Relaxed structures: Cmcm ZrSi(010) on P63/mmc BaAgP(0001)

10 cells of ZrSi(010) on 8 of BaAgP(0001), with [100] along [1-100]; the film is strained by +3.2% and −4.4% in the plane and +0.1% along its normal. The learned potential PET-MAD placed the film on the substrate, for up to three pairs of terminations. DFT then relaxed up to 6 Å on each side of the interface, with the rest of the substrate held and the rest of the film rigid, and the same atoms of each slab alone.

The interface (40 Ag, 40 Ba, 40 P, 60 Si and 60 Zr atoms), relaxed in r2SCAN+rVV10:
240
Lattice="0 7.7661 0 -17.935 0 0 0 0 51.2" pbc="T T F"
Ba -13.454 0.079 6.776
Ba -8.97 0.079 6.776
Ba -4.486 0.079 6.776
Ba -0.002 0.079 6.776
Ag -13.454 5.013 8.419
Ag -8.97 5.013 8.419
Ag -4.486 5.013 8.419
Ag -0.002 5.013 8.419
P -15.694 6.474 8.47
P -11.21 6.474 8.47
P -6.726 6.474 8.47
P -2.243 6.474 8.47
Ag -15.692 1.42 8.678
Ag -11.209 1.42 8.678
Ag -6.725 1.42 8.678
Ag -2.241 1.42 8.678
P -13.452 2.541 8.819
P -8.968 2.541 8.819
P -4.484 2.541 8.819
P -0.001 2.541 8.819
Ba -15.695 3.928 10.811
Ba -11.211 3.928 10.811
Ba -6.728 3.928 10.811
Ba -2.244 3.928 10.811
Ba -13.454 7.725 10.839
Ba -8.97 7.725 10.839
Ba -4.487 7.725 10.839
Ba -0.003 7.725 10.839
P -15.693 1.294 13.044
P -11.209 1.294 13.044
P -6.726 1.294 13.044
P -2.242 1.294 13.044
Ag -13.451 2.589 13.044
Ag -8.967 2.589 13.044
Ag -4.484 2.589 13.044
Ag 0 2.589 13.044
P -13.451 5.177 13.044
P -8.967 5.177 13.044
P -4.484 5.177 13.044
P 0 5.177 13.044
Ag -15.693 6.472 13.044
Ag -11.209 6.472 13.044
Ag -6.726 6.472 13.044
Ag -2.242 6.472 13.044
Ba -13.451 0 15.26
Ba -8.967 0 15.26
Ba -4.484 0 15.26
Ba 0 0 15.26
Ba -15.693 3.883 15.26
Ba -11.209 3.883 15.26
Ba -6.726 3.883 15.26
Ba -2.242 3.883 15.26
Ag -15.693 1.294 17.476
Ag -11.209 1.294 17.476
Ag -6.726 1.294 17.476
Ag -2.242 1.294 17.476
P -13.451 2.589 17.476
P -8.967 2.589 17.476
P -4.484 2.589 17.476
P 0 2.589 17.476
Ag -13.451 5.177 17.476
Ag -8.967 5.177 17.476
Ag -4.484 5.177 17.476
Ag 0 5.177 17.476
P -15.693 6.472 17.476
P -11.209 6.472 17.476
P -6.726 6.472 17.476
P -2.242 6.472 17.476
Ba -13.451 0 19.692
Ba -8.967 0 19.692
Ba -4.484 0 19.692
Ba 0 0 19.692
Ba -15.693 3.883 19.692
Ba -11.209 3.883 19.692
Ba -6.726 3.883 19.692
Ba -2.242 3.883 19.692
P -15.693 1.294 21.909
P -11.209 1.294 21.909
P -6.726 1.294 21.909
P -2.242 1.294 21.909
Ag -13.451 2.589 21.909
Ag -8.967 2.589 21.909
Ag -4.484 2.589 21.909
Ag 0 2.589 21.909
P -13.451 5.177 21.909
P -8.967 5.177 21.909
P -4.484 5.177 21.909
P 0 5.177 21.909
Ag -15.693 6.472 21.909
Ag -11.209 6.472 21.909
Ag -6.726 6.472 21.909
Ag -2.242 6.472 21.909
Ba -13.447 0.049 24.204
Ba -8.973 0.05 24.204
Ba -17.93 0.05 24.2
Ba -4.488 0.05 24.2
Ba -15.687 3.845 24.154
Ba -11.211 3.847 24.158
Ba -6.733 3.845 24.154
Ba -2.242 3.845 24.152
P -2.241 6.442 26.142
P -15.677 6.447 26.159
P -6.742 6.446 26.156
P -11.211 6.452 26.179
Ag -17.92 5.244 26.344
Ag -13.438 5.233 26.35
Ag -4.497 5.245 26.343
P -17.918 2.623 26.401
P -13.437 2.619 26.403
P -8.986 2.62 26.403
P -4.499 2.624 26.401
Ag -8.985 5.234 26.35
Ag -2.24 1.159 26.545
Ag -15.689 1.166 26.556
Ag -11.209 1.172 26.568
Ag -6.727 1.165 26.555
Ba -15.659 3.942 28.42
Ba -6.76 3.94 28.409
Ba -2.24 3.933 28.364
Ba -11.215 3.946 28.474
Si -16.645 1.93 31.235
Si -13.061 1.933 31.205
Si -9.478 1.933 31.207
Si -5.894 1.929 31.239
Si -16.653 5.791 31.247
Si -13.065 5.78 31.197
Si -9.473 5.781 31.202
Si -2.301 1.928 31.252
Si -5.886 5.792 31.253
Si -2.302 5.797 31.276
Zr -14.849 7.742 31.802
Zr -11.27 7.74 31.795
Zr -7.69 7.743 31.804
Zr -4.099 7.747 31.811
Zr -0.503 7.746 31.811
Zr -14.849 3.857 31.923
Zr -11.27 3.855 31.935
Zr -7.69 3.857 31.919
Zr -4.099 3.857 31.891
Zr -0.503 3.857 31.894
Zr -16.645 1.918 33.992
Zr -13.061 1.919 33.979
Zr -9.479 1.919 33.98
Zr -5.894 1.918 33.994
Zr -2.301 1.918 33.999
Zr -16.646 5.799 33.993
Zr -13.061 5.797 33.973
Zr -9.479 5.798 33.975
Zr -5.893 5.799 33.996
Zr -2.301 5.801 34.005
Si -14.855 3.859 34.624
Si -11.27 3.859 34.628
Si -7.684 3.859 34.623
Si -4.096 3.858 34.613
Si -0.507 3.858 34.614
Si -14.852 7.741 34.584
Si -11.27 7.74 34.582
Si -7.687 7.741 34.584
Si -4.098 7.743 34.586
Si -0.506 7.743 34.586
Si -16.65 3.859 36.218
Si -13.063 3.859 36.218
Si -9.476 3.859 36.218
Si -5.889 3.859 36.218
Si -2.302 3.859 36.218
Si -16.65 7.742 36.218
Si -13.063 7.742 36.218
Si -9.476 7.742 36.218
Si -5.889 7.742 36.218
Si -2.302 7.742 36.218
Zr -14.856 1.917 36.873
Zr -11.269 1.917 36.873
Zr -7.682 1.917 36.873
Zr -4.095 1.917 36.873
Zr -0.508 1.917 36.873
Zr -14.856 5.8 36.873
Zr -11.269 5.8 36.873
Zr -7.682 5.8 36.873
Zr -4.095 5.8 36.873
Zr -0.508 5.8 36.873
Zr -16.65 3.859 38.957
Zr -13.063 3.859 38.957
Zr -9.476 3.859 38.957
Zr -5.889 3.859 38.957
Zr -2.302 3.859 38.957
Zr -16.65 7.742 38.957
Zr -13.063 7.742 38.957
Zr -9.476 7.742 38.957
Zr -5.889 7.742 38.957
Zr -2.302 7.742 38.957
Si -14.857 1.917 39.609
Si -11.269 1.917 39.609
Si -7.683 1.917 39.609
Si -4.096 1.917 39.609
Si -0.508 1.917 39.609
Si -14.857 5.801 39.609
Si -11.269 5.801 39.609
Si -7.683 5.801 39.609
Si -4.096 5.801 39.609
Si -0.508 5.801 39.609
Si -16.648 1.917 41.198
Si -13.061 1.917 41.198
Si -9.474 1.917 41.198
Si -5.887 1.917 41.198
Si -2.3 1.917 41.198
Si -16.648 5.8 41.198
Si -13.061 5.8 41.198
Si -9.474 5.8 41.198
Si -5.887 5.8 41.198
Si -2.3 5.8 41.198
Zr -14.854 3.858 41.784
Zr -11.267 3.858 41.784
Zr -7.68 3.858 41.784
Zr -4.093 3.858 41.784
Zr -0.506 3.858 41.784
Zr -14.854 7.741 41.784
Zr -11.267 7.741 41.784
Zr -7.68 7.741 41.784
Zr -4.093 7.741 41.784
Zr -0.506 7.741 41.784
Zr -16.649 1.916 43.974
Zr -13.062 1.916 43.974
Zr -9.475 1.916 43.974
Zr -5.888 1.916 43.974
Zr -2.301 1.916 43.974
Zr -16.649 5.799 43.974
Zr -13.062 5.799 43.974
Zr -9.475 5.799 43.974
Zr -5.888 5.799 43.974
Zr -2.301 5.799 43.974
Si -14.855 3.857 44.49
Si -11.268 3.857 44.49
Si -7.681 3.857 44.49
Si -4.095 3.857 44.49
Si -0.507 3.857 44.49
Si -14.855 7.74 44.49
Si -11.268 7.74 44.49
Si -7.681 7.74 44.49
Si -4.095 7.74 44.49
Si -0.507 7.74 44.49

The strained slab of Cmcm ZrSi(010) alone (60 Si and 60 Zr atoms), relaxed in r2SCAN+rVV10:
120
Lattice="0 7.7661 0 -17.935 0 0 0 0 26.88" pbc="T T F"
Si -16.648 1.915 6.801
Si -13.061 1.915 6.801
Si -9.474 1.915 6.801
Si -5.887 1.915 6.801
Si -2.3 1.915 6.801
Si -16.648 5.798 6.801
Si -13.061 5.798 6.801
Si -9.474 5.798 6.801
Si -5.887 5.798 6.801
Si -2.3 5.798 6.801
Zr -14.855 3.857 7.348
Zr -11.268 3.857 7.348
Zr -7.681 3.857 7.348
Zr -4.094 3.857 7.348
Zr -0.507 3.857 7.348
Zr -14.855 7.74 7.348
Zr -11.268 7.74 7.348
Zr -7.681 7.74 7.348
Zr -4.094 7.74 7.348
Zr -0.507 7.74 7.348
Zr -16.648 1.915 9.54
Zr -13.061 1.915 9.54
Zr -9.474 1.915 9.54
Zr -5.887 1.915 9.54
Zr -2.3 1.915 9.54
Zr -16.648 5.798 9.54
Zr -13.061 5.798 9.54
Zr -9.474 5.798 9.54
Zr -5.887 5.798 9.54
Zr -2.3 5.798 9.54
Si -14.855 3.857 10.121
Si -11.268 3.857 10.121
Si -7.681 3.857 10.121
Si -4.094 3.857 10.121
Si -0.507 3.857 10.121
Si -14.855 7.74 10.121
Si -11.268 7.74 10.121
Si -7.681 7.74 10.121
Si -4.094 7.74 10.121
Si -0.507 7.74 10.121
Si -16.648 3.857 11.744
Si -13.061 3.857 11.744
Si -9.474 3.857 11.744
Si -5.887 3.857 11.744
Si -2.3 3.857 11.744
Si -16.648 7.74 11.744
Si -13.061 7.74 11.744
Si -9.474 7.74 11.744
Si -5.887 7.74 11.744
Si -2.3 7.74 11.744
Zr -14.854 1.916 12.399
Zr -11.267 1.916 12.399
Zr -7.68 1.916 12.399
Zr -4.093 1.916 12.399
Zr -0.506 1.916 12.399
Zr -14.854 5.799 12.399
Zr -11.267 5.799 12.399
Zr -7.68 5.799 12.399
Zr -4.093 5.799 12.399
Zr -0.506 5.799 12.399
Zr -16.648 3.857 14.483
Zr -13.061 3.857 14.483
Zr -9.474 3.857 14.483
Zr -5.887 3.857 14.483
Zr -2.3 3.857 14.483
Zr -16.648 7.74 14.483
Zr -13.061 7.74 14.483
Zr -9.474 7.74 14.483
Zr -5.887 7.74 14.483
Zr -2.3 7.74 14.483
Si -14.855 1.916 15.135
Si -11.268 1.916 15.135
Si -7.681 1.916 15.135
Si -4.094 1.916 15.135
Si -0.507 1.916 15.135
Si -14.855 5.799 15.135
Si -11.268 5.799 15.135
Si -7.681 5.799 15.135
Si -4.094 5.799 15.135
Si -0.507 5.799 15.135
Si -16.646 1.916 16.724
Si -13.059 1.916 16.724
Si -9.472 1.916 16.724
Si -5.885 1.916 16.724
Si -2.298 1.916 16.724
Si -16.646 5.799 16.724
Si -13.059 5.799 16.724
Si -9.472 5.799 16.724
Si -5.885 5.799 16.724
Si -2.298 5.799 16.724
Zr -14.852 3.856 17.31
Zr -11.265 3.856 17.31
Zr -7.679 3.856 17.31
Zr -4.092 3.856 17.31
Zr -0.505 3.856 17.31
Zr -14.852 7.739 17.31
Zr -11.265 7.739 17.31
Zr -7.679 7.739 17.31
Zr -4.092 7.739 17.31
Zr -0.505 7.739 17.31
Zr -16.647 1.914 19.5
Zr -13.06 1.914 19.5
Zr -9.473 1.914 19.5
Zr -5.886 1.914 19.5
Zr -2.299 1.914 19.5
Zr -16.647 5.797 19.5
Zr -13.06 5.797 19.5
Zr -9.473 5.797 19.5
Zr -5.886 5.797 19.5
Zr -2.299 5.797 19.5
Si -14.854 3.855 20.016
Si -11.267 3.855 20.016
Si -7.68 3.855 20.016
Si -4.093 3.855 20.016
Si -0.506 3.855 20.016
Si -14.854 7.738 20.016
Si -11.267 7.738 20.016
Si -7.68 7.738 20.016
Si -4.093 7.738 20.016
Si -0.506 7.738 20.016
